Relaxed structures: P63mc PbI2(0001) [4H polytype] on I-42d CuPN2(100)

2 cells of PbI2(0001) on 1 of CuPN2(100), with [11-20] along [010]; the film is strained by −2.6% and −3.1% in the plane and +3.0% along its normal. The learned potential PET-MAD placed the film on the substrate, for up to three pairs of terminations. DFT then relaxed up to 6 Å on each side of the interface, with the rest of the substrate held and the rest of the film rigid, and the same atoms of each slab alone.

The interface (16 Cu, 16 I, 32 N, 16 P and 8 Pb atoms), relaxed in r2SCAN+rVV10:
88
Lattice="4.45 0 0 0 7.6672 0 0 0 60.48" pbc="T T F"
P 0.564 3.765 7.332
Cu 3.818 0.855 7.965
N 3.849 2.812 7.956
N 1.563 0.782 8.353
N 0.882 5.031 8.37
Cu 2.503 3.93 8.688
N 3.415 6.768 8.863
Cu 0.781 2.259 9.317
P 0.062 5.788 9.552
P 2.212 7.639 9.577
N 1.161 6.663 10.431
N 3.718 4.751 10.591
N 2.987 0.949 10.702
N 1.139 2.889 11.079
Cu 0.006 0.046 11.744
P 4.449 3.833 11.736
P 2.256 1.918 11.758
Cu 2.282 5.669 11.762
N 3.347 2.889 12.536
N 1.489 0.958 12.872
N 0.736 4.792 12.872
N 3.337 6.709 13.249
P 2.225 0 13.985
Cu 0 1.917 13.985
Cu 2.225 3.834 13.985
P 0 5.75 13.985
N 1.113 6.709 14.721
N 2.961 0.958 15.097
N 3.714 4.792 15.097
N 1.113 2.875 15.474
Cu 0 0 16.21
P 2.225 1.917 16.21
P 0 3.834 16.21
Cu 2.225 5.75 16.21
N 3.337 2.875 16.946
N 1.489 0.958 17.322
N 0.736 4.792 17.322
N 3.337 6.709 17.699
P 2.225 0 18.435
Cu 0 1.917 18.435
Cu 2.225 3.834 18.435
P 0 5.75 18.435
N 1.113 6.709 19.171
N 2.961 0.958 19.547
N 3.714 4.792 19.547
N 1.132 2.906 19.9
Cu 0.03 0.038 20.641
P 2.238 1.954 20.662
P 0.01 3.846 20.694
Cu 2.193 5.668 20.707
N 3.376 2.845 21.403
N 1.459 1.013 21.75
N 0.731 4.777 21.805
N 3.355 6.733 21.97
P 2.233 7.642 22.797
P 4.414 5.779 22.905
Cu 4.42 2.111 22.994
N 1.124 6.74 23.538
N 3.081 0.747 23.945
Cu 2.321 3.791 24.028
N 3.648 5.047 24.07
N 1.046 2.475 24.459
P 2.371 1.783 25.03
Cu 2.402 6.145 25.02
I 2.235 6.823 27.467
I 0.081 3.223 27.599
Pb 2.3 1.877 29.433
Pb 0.036 5.662 29.543
I 0.071 0.636 31.435
I 2.263 4.353 31.441
I 0.069 3.143 34.767
I 2.294 6.977 34.767
Pb 0.066 0.581 36.72
Pb 2.291 4.415 36.72
I 2.29 1.856 38.678
I 0.065 5.69 38.678
I 0.068 3.133 42.038
I 2.293 6.967 42.038
Pb 2.293 1.859 43.994
Pb 0.068 5.693 43.994
I 0.063 0.583 45.946
I 2.288 4.417 45.946
I 0.061 3.151 49.306
I 2.286 6.984 49.306
Pb 0.066 0.584 51.252
Pb 2.291 4.417 51.252
I 2.293 1.857 53.206
I 0.068 5.691 53.206

The strained slab of P63mc PbI2(0001) [4H polytype] alone (16 I and 8 Pb atoms), relaxed in r2SCAN+rVV10:
24
Lattice="4.45 0 0 0 7.6672 0 0 0 40.32" pbc="T T F"
I 0.084 3.129 7.31
I 2.311 6.962 7.31
Pb 2.312 1.856 9.266
Pb 0.089 5.689 9.265
I 0.084 0.583 11.218
I 2.313 4.418 11.218
I 0.086 3.151 14.571
I 2.311 6.984 14.571
Pb 0.083 0.589 16.524
Pb 2.308 4.423 16.524
I 2.307 1.864 18.482
I 0.082 5.698 18.482
I 0.085 3.141 21.842
I 2.31 6.975 21.842
Pb 2.31 1.867 23.798
Pb 0.085 5.7 23.798
I 0.081 0.591 25.75
I 2.305 4.424 25.75
I 0.078 3.159 29.11
I 2.303 6.992 29.11
Pb 0.083 0.591 31.056
Pb 2.308 4.425 31.056
I 2.31 1.865 33.01
I 0.085 5.699 33.01
